Relaxed structures from a DFT study of Be on Ga's site in GaAl7N8 (Cm)

They can include metastable forms and reference structures, such as a clean host or a free molecule. Learned potentials proposed many of the starting structures, and made any amorphous part.

A periodic cell (Al28BeGa3N32, charge -1), relaxed in r2SCAN:
64
Lattice="-5.0094 -6.2314 -5.3961 5.0094 -6.2314 5.3961 -5.0098 -6.2314 5.3975" pbc="T T T"
Al -4.999 -7.766 -2.743
N -4.386 -9.332 -1.85
Al -2.485 -9.341 -1.808
N -4.413 -6.23 -1.794
Al -2.511 -6.23 -1.81
Al -2.486 -3.119 -1.807
N -6.881 -12.461 0.001
Be -0.016 -12.46 0
N -6.971 -9.355 0.001
Ga -5.009 -9.347 0.002
N -1.901 -9.336 -0.004
Al -5.002 -6.23 0.006
N -1.956 -6.23 -0.003
N -1.901 -3.123 -0.003
N 0.573 -10.964 0.864
Al -7.561 -10.934 0.886
N -4.364 -10.936 0.912
Al -2.446 -10.929 0.882
N -4.399 -7.752 0.939
Al -2.502 -7.792 0.909
N 0.611 -7.833 0.916
Al -2.502 -4.667 0.91
N 0.61 -4.627 0.917
N 0.573 -1.496 0.865
N -6.91 -14.011 2.685
Al -5.001 -14.021 2.686
N -1.894 -14.022 2.703
N -6.91 -10.911 2.686
Al -5.001 -10.901 2.685
N -1.893 -10.9 2.702
Al 0.011 -10.925 2.653
Al -5 -7.758 2.747
N -1.9 -7.783 2.707
Al 0.009 -7.787 2.703
N -1.899 -4.676 2.707
Al 0.009 -4.673 2.704
N 0.623 -9.359 3.547
N -4.413 -15.571 3.59
Al -2.51 -15.574 3.588
N -4.385 -12.461 3.552
Al -2.484 -12.461 3.591
N -4.414 -9.352 3.591
Al -2.51 -9.348 3.588
Al -2.536 -6.229 3.626
N 0.623 -6.23 3.593
Al 2.553 -6.23 3.626
N -4.422 -6.23 3.663
Al -4.998 -15.627 5.397
Ga -5.01 -12.461 5.393
N -1.906 -12.461 5.402
Al -4.998 -9.295 5.398
N -1.961 -9.335 5.396
Ga 0.001 -9.345 5.398
Al 0.024 -6.23 5.393
N 3.166 -6.229 5.392
Al -2.501 -14.023 6.306
Al -2.501 -10.899 6.306
N 0.61 -10.939 6.335
Al -2.551 -7.757 6.281
N 0.646 -7.755 6.308
Al 2.564 -7.761 6.278
N -1.895 -14.021 8.096
N -1.896 -10.902 8.095
Al 0.01 -10.933 8.142

A periodic cell (Al28BeGa3N32, charge +1), relaxed in r2SCAN:
64
Lattice="-5.0094 -6.2314 -5.3961 5.0094 -6.2314 5.3961 -5.0098 -6.2314 5.3975" pbc="T T T"
Be -4.813 -6.231 -5.151
Al -4.988 -7.75 -2.689
Al -7.516 -9.349 -1.821
N -4.388 -9.295 -1.804
Al -2.507 -9.291 -1.809
Al -2.488 -6.231 -1.803
Al -2.507 -3.171 -1.809
N -4.396 -6.231 -1.747
N -6.848 -12.462 0.034
N -6.952 -9.369 -0.021
Ga -4.997 -9.334 0.04
N -1.886 -9.309 -0.02
N -1.971 -6.231 0.011
Ga -0.019 -6.231 -0.01
N -1.886 -3.154 -0.02
Al -4.937 -12.462 0.077
Al -2.374 -10.873 0.846
N 0.604 -10.959 0.923
Al -7.528 -10.916 0.902
N -4.285 -10.943 0.911
Al -2.519 -7.778 0.925
N 0.607 -7.841 0.884
Al -2.518 -4.684 0.925
N 0.607 -4.621 0.884
N 0.604 -1.503 0.923
N -4.428 -7.727 1.051
N -6.873 -14.003 2.68
Al -4.966 -14.021 2.699
N -1.879 -14.014 2.668
N -6.873 -10.922 2.68
Al -4.967 -10.904 2.699
N -1.879 -10.91 2.668
Al 0.021 -10.943 2.707
Al 0.074 -7.882 2.66
N -1.852 -7.811 2.692
N -1.852 -4.651 2.692
Al 0.074 -4.58 2.66
Al -5.186 -7.807 2.811
Al 2.435 -6.231 3.456
N -4.413 -15.603 3.6
N -4.37 -12.462 3.56
Al -2.478 -12.462 3.575
N 0.622 -9.398 3.593
N -4.413 -9.322 3.601
Al -2.506 -9.345 3.575
Al -1.816 -6.231 3.604
N 0.474 -6.231 3.587
N 3.318 -6.231 5.122
Al -4.986 -15.63 5.401
N -1.907 -12.462 5.384
Al -0.002 -12.463 5.445
Ga 0.012 -9.359 5.436
Al -4.986 -9.295 5.401
N -1.943 -9.324 5.375
Al -2.524 -14.039 6.239
Al -2.524 -10.886 6.239
Al 2.636 -7.821 6.242
Al -2.519 -7.777 6.298
N 0.724 -7.75 6.308
N 0.582 -10.967 6.447
N -2.047 -14.072 8.043
N -2.046 -10.853 8.043
Al -0.176 -10.887 8.207
N -0.272 -12.462 9.458

A periodic cell (Al28BeGa3N32, atomic moments summing to 0.7 μB), relaxed in r2SCAN:
64
Lattice="-5.0094 -6.2314 -5.3961 5.0094 -6.2314 5.3961 -5.0098 -6.2314 5.3975" pbc="T T T"
Al -4.997 -7.761 -2.739
N -4.386 -9.33 -1.855
Al -2.489 -9.338 -1.807
N -4.414 -6.23 -1.795
Al -2.511 -6.23 -1.805
Al -2.489 -3.12 -1.807
Be -9.663 -12.461 0.004
N -6.893 -12.461 0.002
N -6.969 -9.352 0.001
Ga -5.011 -9.331 -0.007
N -1.901 -9.34 -0.001
Al -5.006 -6.23 0.006
N -1.954 -6.23 -0.002
N -1.9 -3.12 -0.001
N 0.588 -10.97 0.859
Al -7.526 -10.917 0.896
N -4.389 -10.929 0.915
Al -2.49 -10.865 0.923
Al -2.502 -7.786 0.905
N 0.612 -7.839 0.915
N -4.397 -7.749 0.941
Al -2.502 -4.674 0.905
N 0.612 -4.622 0.915
N 0.588 -1.49 0.86
N -6.91 -14.011 2.689
Al -5.007 -14.022 2.701
N -1.892 -14.027 2.705
N -6.91 -10.911 2.689
Al -5.007 -10.901 2.702
N -1.892 -10.894 2.705
Al 0.013 -10.93 2.657
Al -4.998 -7.761 2.743
N -1.901 -7.784 2.703
Al 0.001 -7.799 2.695
N -1.902 -4.675 2.703
Al 0 -4.662 2.695
N 0.623 -9.362 3.542
Al 2.508 -6.229 3.549
N -4.413 -15.576 3.593
Al -2.51 -15.581 3.594
N -4.383 -12.462 3.55
Al -2.485 -12.46 3.593
N -4.414 -9.346 3.593
Al -2.511 -9.341 3.595
Al -2.504 -6.23 3.607
N 0.599 -6.23 3.584
N -4.408 -6.229 3.671
Al -4.999 -15.623 5.393
Ga -5.009 -12.462 5.395
N -1.906 -12.461 5.399
Ga -0.001 -9.36 5.39
Al -4.998 -9.3 5.394
N -1.959 -9.339 5.397
Al 0.02 -6.23 5.392
N 2.9 -6.229 5.394
Al -2.502 -14.021 6.299
Al -2.503 -10.902 6.299
N 0.612 -10.943 6.337
Al -2.516 -7.774 6.292
N 0.621 -7.762 6.312
Al 2.521 -7.825 6.319
N -1.895 -14.02 8.094
N -1.896 -10.901 8.094
Al 0.01 -10.93 8.139

A periodic cell (Al56BeGa7N64, charge -1), relaxed in r2SCAN:
128
Lattice="-10.0192 -6.2314 0.0014 10.0192 -6.2314 -0.0014 -0.0004 -6.2314 10.7936" pbc="T T T"
Al 0.01 -9.403 0.005
N 3.047 -9.357 0.002
Ga -5.013 -9.346 0.009
N -1.902 -9.343 0.001
Ga 5.007 -9.348 0.008
N -6.89 -6.232 0.003
Al -5.005 -6.231 0.003
Ga 0.004 -6.232 0.002
N 3.113 -6.232 0.006
Al 5.031 -6.231 0.001
N 8.163 -6.232 -0.001
Be 9.998 -6.231 0.003
N -1.902 -3.121 0.001
Al 0.01 -3.061 0.005
N 3.047 -3.107 0.002
N 0.573 -10.961 0.875
Al -2.45 -10.933 0.888
Al 2.452 -10.938 0.89
Al -7.567 -7.758 0.891
N -4.387 -7.756 0.927
Al -2.494 -7.797 0.904
N 0.613 -7.836 0.919
Al 2.506 -7.794 0.904
N 5.645 -7.755 0.92
Al 7.57 -7.762 0.886
N -4.387 -4.706 0.926
Al -2.495 -4.666 0.904
Al 2.506 -4.67 0.905
N 5.645 -4.707 0.919
N 0.613 -4.627 0.92
N 0.573 -1.504 0.876
Al -4.996 -10.907 2.694
N -1.9 -10.901 2.706
Al 0.006 -10.928 2.654
N 3.104 -10.912 2.692
N -6.916 -7.783 2.693
Al -5.016 -7.787 2.696
N -1.896 -7.793 2.702
Al 0.004 -7.798 2.698
N 3.117 -7.787 2.699
Al 5.023 -7.787 2.693
N 8.119 -7.794 2.705
Al -5.016 -4.676 2.696
N -1.896 -4.67 2.702
Al 0.004 -4.665 2.699
N 3.117 -4.677 2.7
Al 0.006 -1.536 2.655
Al -2.48 -12.463 3.595
N 0.591 -12.463 3.604
Al 2.488 -12.463 3.589
Al -2.509 -9.352 3.59
N 0.623 -9.358 3.551
Al 2.518 -9.353 3.59
Al -7.501 -9.342 3.591
N -4.419 -9.346 3.597
N 5.6 -9.348 3.596
Al 7.51 -9.343 3.589
N -4.387 -6.232 3.559
Al -2.488 -6.232 3.595
N 0.594 -6.232 3.598
Al 2.5 -6.232 3.592
N 5.637 -6.231 3.562
N 0.623 -3.106 3.552
N -1.904 -12.463 5.403
Al 0.006 -12.463 5.395
N 3.054 -12.463 5.394
N -6.914 -9.35 5.4
Al -5.005 -9.345 5.399
N -1.957 -9.349 5.395
Ga 0 -9.346 5.395
N 3.105 -9.345 5.398
Al 5.014 -9.348 5.398
N 8.062 -9.346 5.394
Ga -5.011 -6.231 5.396
N -1.904 -6.232 5.397
Al 0.004 -6.231 5.407
N 3.05 -6.232 5.396
Ga 5.005 -6.231 5.396
Ga 0 -3.117 5.396
Al -2.502 -14.018 6.307
N 0.616 -13.988 6.322
Al 2.51 -14.024 6.304
Al -7.519 -10.904 6.313
N -4.399 -10.872 6.324
Al -2.502 -10.908 6.306
N 0.616 -10.937 6.322
Al 2.51 -10.901 6.304
N 5.626 -10.872 6.321
Al 7.524 -10.908 6.309
N -4.394 -7.821 6.321
Al -2.496 -7.786 6.31
N 0.608 -7.754 6.335
Al 2.5 -7.79 6.312
N 5.62 -7.821 6.323
N 0.608 -4.708 6.335
Al -5.018 -14.018 8.106
N -1.897 -14.016 8.099
Al 0.004 -14.023 8.102
N 3.119 -14.025 8.099
Al -10.015 -10.936 8.147
N -6.917 -10.909 8.106
Al -5.018 -10.907 8.106
N -1.896 -10.911 8.099
Al 0.005 -10.903 8.102
N 3.119 -10.902 8.099
Al 5.025 -10.907 8.105
N 8.118 -10.903 8.096
Al -4.994 -7.787 8.106
N -1.901 -7.792 8.097
Al 0.004 -7.759 8.146
N 3.102 -7.786 8.104
Al -2.485 -15.58 8.999
N 0.594 -15.574 8.992
Al 2.492 -15.582 8.994
Al -7.558 -12.463 9.028
N -4.412 -12.463 8.994
Al -2.512 -12.463 8.992
N 0.631 -12.463 8.958
Al 2.528 -12.463 8.997
N 5.625 -12.462 8.999
Al 7.561 -12.463 9.027
N -4.387 -9.351 8.961
N 0.594 -9.352 8.993
Al -2.485 -9.346 8.998
Al 2.492 -9.344 8.994
N 5.632 -9.343 8.96
N 0.581 -6.231 9.056
N -1.95 -12.463 10.791

A periodic cell (Al56BeGa7N64, atomic moments summing to 0.7 μB), relaxed in r2SCAN:
128
Lattice="-10.0192 -6.2314 0.0014 10.0192 -6.2314 -0.0014 -0.0004 -6.2314 10.7936" pbc="T T T"
N 3.047 -9.352 0.001
N -1.897 -9.342 0.002
Be -9.639 -6.231 0.005
N -6.899 -6.232 0.004
Al -4.999 -6.231 0.001
Ga 0.003 -6.231 0
N 3.109 -6.232 0.005
Al 5.017 -6.231 0
N 7.903 -6.232 -0.001
N -1.897 -3.121 0.002
N 3.047 -3.112 0.001
N 0.583 -10.979 0.863
Al -2.486 -10.864 0.928
Al 2.49 -10.921 0.901
Al -7.529 -7.774 0.903
N -4.388 -7.757 0.925
Al -2.493 -7.788 0.906
N 0.612 -7.84 0.919
Al 2.504 -7.789 0.908
N 5.63 -7.758 0.922
Al 7.533 -7.831 0.927
N -4.388 -4.705 0.925
Al -2.493 -4.675 0.906
Al 2.504 -4.674 0.908
N 5.63 -4.704 0.921
N 0.612 -4.622 0.92
N 0.583 -1.484 0.863
Al -5.005 -10.908 2.708
N -1.894 -10.898 2.707
Al 0.011 -10.93 2.662
N 3.106 -10.91 2.696
Al -10.008 -7.764 2.664
N -6.913 -7.785 2.697
Al -5.01 -7.787 2.7
N -1.897 -7.793 2.702
Al 0.003 -7.796 2.699
N 3.115 -7.785 2.7
Al 5.014 -7.786 2.706
N 8.125 -7.797 2.706
Al -5.01 -4.675 2.699
N -1.897 -4.671 2.702
Al 0.003 -4.666 2.699
N 3.115 -4.678 2.7
N 0.622 -9.36 3.546
N 0.623 -3.103 3.547
Al -2.482 -12.463 3.597
N 0.593 -12.463 3.601
Al 2.493 -12.463 3.594
Al 7.51 -9.35 3.597
Al -7.501 -9.346 3.595
N -4.417 -9.347 3.599
Al -2.509 -9.344 3.598
Al 2.518 -9.349 3.593
N 5.602 -9.347 3.597
N -4.387 -6.231 3.56
Al -2.489 -6.231 3.596
N 0.591 -6.231 3.598
Al 2.495 -6.232 3.593
N 5.639 -6.231 3.562
N -1.904 -12.463 5.4
Al 0.004 -12.462 5.397
N 3.054 -12.463 5.395
Ga 5.007 -12.462 5.395
N -6.916 -9.349 5.399
Al -5.007 -9.346 5.4
N -1.955 -9.348 5.396
Ga 0.001 -9.346 5.395
N 3.103 -9.345 5.398
Al 5.012 -9.347 5.399
N 8.065 -9.346 5.395
N -1.904 -6.231 5.398
Al 0.004 -6.231 5.405
N 3.051 -6.232 5.394
Ga 5.005 -6.23 5.398
Ga 0.001 -3.115 5.396
Al -2.501 -14.017 6.305
N 0.614 -13.988 6.321
Al 2.506 -14.024 6.303
Al -7.518 -10.904 6.307
N -4.398 -10.871 6.323
Al -2.501 -10.908 6.305
N 0.614 -10.937 6.32
Al 2.506 -10.902 6.303
N 5.626 -10.871 6.32
Al 7.523 -10.905 6.299
N -4.393 -7.821 6.321
Al -2.497 -7.789 6.3
N 0.608 -7.751 6.339
Al 2.501 -7.791 6.306
N 5.622 -7.821 6.321
N 0.608 -4.711 6.339
Al -5.012 -14.018 8.101
N -1.898 -14.017 8.098
Al 0.002 -14.021 8.1
N 3.114 -14.025 8.098
Al -10.011 -10.928 8.144
N -6.916 -10.906 8.102
Al -5.012 -10.907 8.101
N -1.898 -10.909 8.098
Al 0.003 -10.905 8.1
N 3.114 -10.902 8.098
Al 5.012 -10.897 8.096
N 8.122 -10.905 8.094
Al -5.007 -7.796 8.097
N -1.897 -7.79 8.095
Al 0.008 -7.766 8.143
N 3.104 -7.789 8.101
Al 7.516 -12.463 8.946
Al -2.486 -15.576 8.995
N 0.593 -15.576 8.992
Al 2.491 -15.579 8.99
Al -7.519 -12.463 9.008
N -4.414 -12.463 8.994
Al -2.51 -12.463 8.991
N 0.628 -12.463 8.958
Al 2.521 -12.463 8.995
N 5.604 -12.463 8.992
N -4.385 -9.349 8.96
Al -2.486 -9.349 8.995
N 0.593 -9.35 8.992
Al 2.492 -9.347 8.99
N 5.634 -9.344 8.959
N 0.592 -6.231 9.079
Ga -5.016 -15.569 10.793
Al 0.013 -15.627 10.791
N -1.951 -12.463 10.791
Ga -5.016 -9.355 10.792
Al 0.014 -9.299 10.791

A periodic cell (Al28BeGa3N32, net moment 1 μB), relaxed in HSE06:
64
Lattice="-5.0094 -6.2314 -5.3961 5.0094 -6.2314 5.3961 -5.0098 -6.2314 5.3975" pbc="T T T"
Al -4.996 -7.759 -2.739
N -4.389 -9.327 -1.853
Al -2.489 -9.341 -1.807
N -4.414 -6.23 -1.794
Al -2.511 -6.23 -1.805
Al -2.489 -3.119 -1.807
Be -9.623 -12.461 0.002
N -6.893 -12.461 0.002
N -6.967 -9.353 0.001
Ga -5.011 -9.331 -0.006
N -1.9 -9.336 -0.001
Al -5.004 -6.23 0.007
N -1.95 -6.23 -0.004
N -1.9 -3.123 -0.002
N 0.583 -10.98 0.854
Al -7.525 -10.918 0.897
N -4.388 -10.928 0.912
Al -2.491 -10.854 0.928
Al -2.501 -7.783 0.905
N 0.611 -7.837 0.914
N -4.398 -7.75 0.942
Al -2.501 -4.676 0.905
N 0.611 -4.623 0.914
N 0.583 -1.48 0.854
N -6.913 -14.013 2.691
Al -5.007 -14.021 2.699
N -1.892 -14.026 2.705
N -6.913 -10.909 2.691
Al -5.006 -10.902 2.699
N -1.892 -10.896 2.705
Al 0.014 -10.932 2.657
Al -4.997 -7.763 2.746
N -1.904 -7.785 2.704
Al 0.001 -7.799 2.695
N -1.905 -4.675 2.704
Al 0.001 -4.66 2.695
N 0.62 -9.363 3.544
Al 2.505 -6.23 3.536
N -4.413 -15.574 3.592
Al -2.51 -15.579 3.595
N -4.386 -12.461 3.555
Al -2.487 -12.461 3.592
N -4.414 -9.348 3.592
Al -2.51 -9.343 3.595
Al -2.504 -6.23 3.609
N 0.599 -6.23 3.584
N -4.414 -6.23 3.684
Al -4.996 -15.624 5.392
Ga -5.008 -12.461 5.395
N -1.908 -12.461 5.398
Ga -0.002 -9.36 5.39
Al -4.996 -9.298 5.392
N -1.958 -9.338 5.397
Al 0.016 -6.23 5.391
N 2.885 -6.23 5.393
Al -2.502 -14.022 6.298
Al -2.502 -10.9 6.298
N 0.611 -10.941 6.338
Al -2.516 -7.772 6.293
N 0.621 -7.763 6.308
Al 2.519 -7.836 6.324
N -1.895 -14.021 8.093
N -1.895 -10.901 8.093
Al 0.012 -10.928 8.142

A periodic cell (Al28BeGa3N32, charge -1), relaxed in HSE06:
64
Lattice="-5.0094 -6.2314 -5.3961 5.0094 -6.2314 5.3961 -5.0098 -6.2314 5.3975" pbc="T T T"
Al -5 -7.763 -2.744
N -4.39 -9.331 -1.849
Al -2.487 -9.338 -1.808
N -4.413 -6.23 -1.791
Al -2.511 -6.229 -1.811
Al -2.487 -3.121 -1.808
Be -0.016 -12.461 0.003
N -6.969 -9.355 0.001
Ga -5.008 -9.345 0.002
N -1.904 -9.338 -0.005
Al -5.006 -6.23 0.009
N -1.956 -6.23 -0.003
N -1.904 -3.121 -0.006
N 0.575 -10.961 0.864
Al -7.559 -10.936 0.883
N -4.363 -10.934 0.91
Al -2.442 -10.929 0.883
N -4.397 -7.752 0.939
Al -2.498 -7.794 0.91
N 0.613 -7.832 0.914
Al -2.498 -4.665 0.91
N 0.613 -4.628 0.913
N 0.575 -1.5 0.865
N -6.912 -14.01 2.685
Al -5.002 -14.022 2.684
N -1.896 -14.022 2.704
N -6.912 -10.911 2.684
Al -5.002 -10.9 2.684
N -1.896 -10.9 2.704
Al 0.01 -10.929 2.651
Al -5 -7.758 2.748
N -1.9 -7.782 2.709
Al 0.009 -7.786 2.702
N -1.901 -4.678 2.709
Al 0.009 -4.673 2.701
N 0.619 -9.36 3.547
N -4.413 -15.571 3.592
Al -2.508 -15.575 3.588
N -4.388 -12.461 3.553
Al -2.484 -12.461 3.591
N -4.413 -9.352 3.592
Al -2.508 -9.347 3.589
Al -2.537 -6.23 3.626
N 0.624 -6.229 3.592
Al 2.553 -6.229 3.624
N -4.424 -6.229 3.664
Al -5.001 -15.627 5.398
Ga -5.011 -12.461 5.394
N -1.909 -12.461 5.4
Al -5.001 -9.296 5.398
N -1.959 -9.336 5.398
Ga 0.002 -9.346 5.398
N -1.87 -6.23 5.394
Al 0.024 -6.23 5.392
N 3.163 -6.23 5.391
Al -2.498 -14.022 6.307
Al -2.498 -10.9 6.307
N 0.613 -10.938 6.335
Al -2.549 -7.755 6.28
N 0.647 -7.757 6.306
Al 2.567 -7.762 6.279
N -1.897 -14.022 8.098
N -1.897 -10.899 8.098
Al 0.01 -10.932 8.144

A periodic cell (Al28BeGa3N32, net moment 1 μB), relaxed in HSE06:
64
Lattice="-5.0094 -6.2314 -5.3961 5.0094 -6.2314 5.3961 -5.0098 -6.2314 5.3975" pbc="T T T"
Al -5.003 -7.774 -2.712
N -4.383 -9.335 -1.847
Al -2.486 -9.333 -1.805
N -4.412 -6.23 -1.791
Al -2.508 -6.23 -1.807
Al -2.486 -3.126 -1.805
Al -4.983 -12.461 0.001
N -1.816 -12.461 0.013
N -6.975 -9.362 0.003
Ga -5.015 -9.361 -0.008
N -1.902 -9.341 -0.006
Al -5.006 -6.23 0.002
N -1.951 -6.229 -0.003
N -1.902 -3.118 -0.006
Be -0.137 -12.461 0.371
N 0.562 -10.984 0.872
Al -7.555 -10.939 0.889
N -4.364 -10.937 0.913
Al -2.456 -10.911 0.893
N -4.392 -7.762 0.918
Al -2.489 -7.794 0.901
N 0.615 -7.839 0.909
Al -2.489 -4.665 0.902
N 0.615 -4.62 0.909
N 0.562 -1.475 0.872
N -6.913 -14.009 2.683
Al -5.003 -14.01 2.689
N -1.895 -14.023 2.707
N -6.913 -10.913 2.683
Al -5.003 -10.912 2.689
N -1.895 -10.899 2.707
Al 0.007 -10.916 2.685
Al -5.03 -7.843 2.685
N -1.878 -7.794 2.697
Al 0.028 -7.79 2.695
N -1.878 -4.665 2.697
Al 0.028 -4.67 2.696
N -4.317 -6.23 3.38
N -4.411 -15.567 3.594
Al -2.505 -15.575 3.589
N -4.384 -12.461 3.558
Al -2.485 -12.461 3.596
N -4.411 -9.355 3.594
N 0.626 -9.355 3.55
Al -2.505 -9.346 3.59
Al -2.415 -6.23 3.599
N 0.633 -6.23 3.599
Al 2.558 -6.23 3.625
Al -5.007 -15.628 5.397
Ga -5.008 -12.461 5.395
N -1.905 -12.461 5.402
Al -5.007 -9.294 5.397
N -1.966 -9.328 5.399
Ga -0.005 -9.33 5.389
N -1.877 -6.229 5.39
Al -2.502 -14.022 6.299
Al -2.502 -10.9 6.299
N 0.618 -10.929 6.314
Al -2.545 -7.751 6.285
N 0.645 -7.754 6.309
Al 2.554 -7.779 6.289
N -1.901 -14.024 8.098
N -1.901 -10.899 8.098
Al -0.021 -10.848 8.081

A periodic cell (Al28BeGa3N32, charge +1), relaxed in HSE06:
64
Lattice="-5.0094 -6.2314 -5.3961 5.0094 -6.2314 5.3961 -5.0098 -6.2314 5.3975" pbc="T T T"
Be -4.811 -6.231 -5.147
Al -4.992 -7.745 -2.69
Al -7.513 -9.353 -1.821
N -4.39 -9.29 -1.799
Al -2.508 -9.291 -1.807
Al -2.49 -6.231 -1.807
Al -2.508 -3.171 -1.808
N -4.397 -6.231 -1.739
N -6.843 -12.463 0.028
N -6.952 -9.373 -0.021
Ga -4.998 -9.333 0.043
N -1.889 -9.312 -0.019
N -1.972 -6.231 0.008
Ga -0.021 -6.231 -0.01
N -1.889 -3.149 -0.02
Al -4.934 -12.462 0.077
Al -2.371 -10.875 0.848
N 0.606 -10.958 0.925
Al -7.526 -10.923 0.901
N -4.283 -10.941 0.908
Al -2.515 -7.779 0.924
N 0.611 -7.842 0.88
Al -2.516 -4.683 0.923
N 0.61 -4.621 0.88
N 0.606 -1.504 0.925
N -4.425 -7.727 1.052
N -6.875 -14.005 2.681
Al -4.968 -14.023 2.696
N -1.885 -14.016 2.67
N -6.875 -10.92 2.681
Al -4.968 -10.903 2.696
N -1.885 -10.909 2.67
Al 0.018 -10.949 2.706
Al 0.077 -7.889 2.657
N -1.849 -7.809 2.69
N -1.849 -4.653 2.689
Al 0.076 -4.574 2.658
Al -5.184 -7.805 2.812
Al 2.435 -6.231 3.458
N -4.412 -15.603 3.6
N -4.374 -12.463 3.559
Al -2.479 -12.462 3.575
N 0.619 -9.404 3.597
N -4.413 -9.322 3.6
Al -2.504 -9.34 3.575
Al -1.816 -6.231 3.602
N 0.469 -6.231 3.582
N 3.317 -6.231 5.119
Al -4.989 -15.633 5.4
N -1.912 -12.462 5.384
Ga 0.011 -9.361 5.439
Al -4.989 -9.292 5.4
N -1.943 -9.32 5.376
Al -0.007 -12.463 5.45
Al -2.519 -14.04 6.238
Al -2.519 -10.885 6.238
Al 2.638 -7.819 6.244
Al -2.516 -7.771 6.298
N 0.726 -7.753 6.305
N 0.584 -10.966 6.448
N -2.046 -14.072 8.044
N -2.046 -10.853 8.044
Al -0.175 -10.888 8.209
N -0.277 -12.463 9.466

A periodic cell (Al28BeGa3N32, charge +1), relaxed in DD-RSH-CAM:
64
Lattice="-5.0094 -6.2314 -5.3961 5.0094 -6.2314 5.3961 -5.0098 -6.2314 5.3975" pbc="T T T"
Be -4.815 -6.231 -5.151
Al -4.988 -7.75 -2.691
Al -7.514 -9.353 -1.82
N -4.386 -9.293 -1.804
Al -2.508 -9.29 -1.809
Al -2.491 -6.231 -1.803
Al -2.508 -3.172 -1.809
N -4.398 -6.231 -1.746
N -6.84 -12.462 0.03
N -6.951 -9.371 -0.021
Ga -4.996 -9.333 0.039
N -1.889 -9.312 -0.018
N -1.97 -6.231 0.01
Ga -0.017 -6.231 -0.01
N -1.888 -3.15 -0.018
Al -4.931 -12.463 0.08
N 0.607 -10.957 0.925
Al -7.526 -10.919 0.901
N -4.288 -10.942 0.911
Al -2.379 -10.869 0.85
Al -2.517 -7.776 0.927
N 0.609 -7.843 0.882
Al -2.517 -4.686 0.927
N 0.609 -4.619 0.882
N 0.607 -1.505 0.925
N -4.428 -7.727 1.051
N -6.875 -14.003 2.682
Al -4.967 -14.019 2.699
N -1.881 -14.016 2.669
N -6.875 -10.922 2.681
Al -4.967 -10.906 2.699
N -1.881 -10.909 2.669
Al 0.022 -10.944 2.706
Al 0.078 -7.888 2.656
N -1.846 -7.809 2.692
N -1.846 -4.653 2.692
Al 0.078 -4.574 2.656
Al -5.189 -7.808 2.81
Al 2.438 -6.231 3.457
N -4.415 -15.605 3.6
N -4.371 -12.463 3.559
Al -2.478 -12.462 3.574
N 0.623 -9.4 3.592
N -4.415 -9.32 3.6
Al -2.504 -9.34 3.577
Al -1.8 -6.231 3.604
N 0.47 -6.231 3.583
N 3.303 -6.231 5.119
Al -4.986 -15.632 5.401
N -1.909 -12.462 5.385
Al -0.002 -12.462 5.448
Ga 0.014 -9.36 5.435
Al -4.986 -9.293 5.401
N -1.942 -9.323 5.375
Al -2.524 -14.042 6.238
Al -2.524 -10.883 6.238
Al 2.63 -7.824 6.246
Al -2.516 -7.775 6.297
N 0.721 -7.752 6.307
N 0.581 -10.966 6.447
N -2.046 -14.072 8.041
N -2.046 -10.852 8.041
Al -0.18 -10.885 8.206
N -0.287 -12.462 9.464

A periodic cell (Al28BeGa3N32, net moment 1 μB), relaxed in DD-RSH-CAM:
64
Lattice="-5.0094 -6.2314 -5.3961 5.0094 -6.2314 5.3961 -5.0098 -6.2314 5.3975" pbc="T T T"
Al -4.996 -7.759 -2.74
N -4.388 -9.327 -1.855
Al -2.489 -9.341 -1.807
N -4.415 -6.23 -1.795
Al -2.512 -6.23 -1.804
Al -2.49 -3.118 -1.807
Be -9.597 -12.461 0.002
N -6.892 -12.461 0.003
N -6.967 -9.352 0
Ga -5.01 -9.33 -0.006
N -1.901 -9.338 0
Al -5.004 -6.23 0.008
N -1.951 -6.23 -0.004
N -1.901 -3.121 0
N 0.589 -10.977 0.856
Al -7.521 -10.916 0.898
N -4.391 -10.929 0.914
Al -2.499 -10.85 0.931
Al -2.502 -7.782 0.905
N 0.612 -7.839 0.915
N -4.398 -7.747 0.943
Al -2.502 -4.677 0.905
N 0.612 -4.621 0.915
N 0.589 -1.482 0.856
N -6.913 -14.014 2.694
Al -5.007 -14.021 2.7
N -1.893 -14.027 2.704
N -6.912 -10.909 2.694
Al -5.007 -10.902 2.7
N -1.892 -10.895 2.704
Al 0.014 -10.932 2.656
Al -4.997 -7.762 2.747
N -1.903 -7.787 2.703
Al 0.001 -7.801 2.694
N -1.904 -4.673 2.703
Al 0.001 -4.658 2.694
N 0.621 -9.364 3.541
Al 2.497 -6.23 3.529
N -4.414 -15.575 3.593
Al -2.511 -15.579 3.596
N -4.385 -12.461 3.553
Al -2.487 -12.461 3.59
N -4.414 -9.347 3.593
Al -2.511 -9.343 3.596
Al -2.499 -6.23 3.608
N 0.595 -6.229 3.582
N -4.407 -6.23 3.681
Al -4.995 -15.625 5.393
Ga -5.007 -12.461 5.394
N -1.909 -12.461 5.396
Ga -0.001 -9.361 5.39
Al -4.995 -9.297 5.393
N -1.958 -9.339 5.396
Al 0.014 -6.23 5.392
N 2.865 -6.23 5.392
Al -2.502 -14.023 6.297
Al -2.502 -10.899 6.297
N 0.611 -10.943 6.339
Al -2.512 -7.774 6.294
N 0.618 -7.762 6.311
Al 2.51 -7.84 6.327
N -1.895 -14.02 8.093
N -1.895 -10.903 8.093
Al 0.012 -10.929 8.143
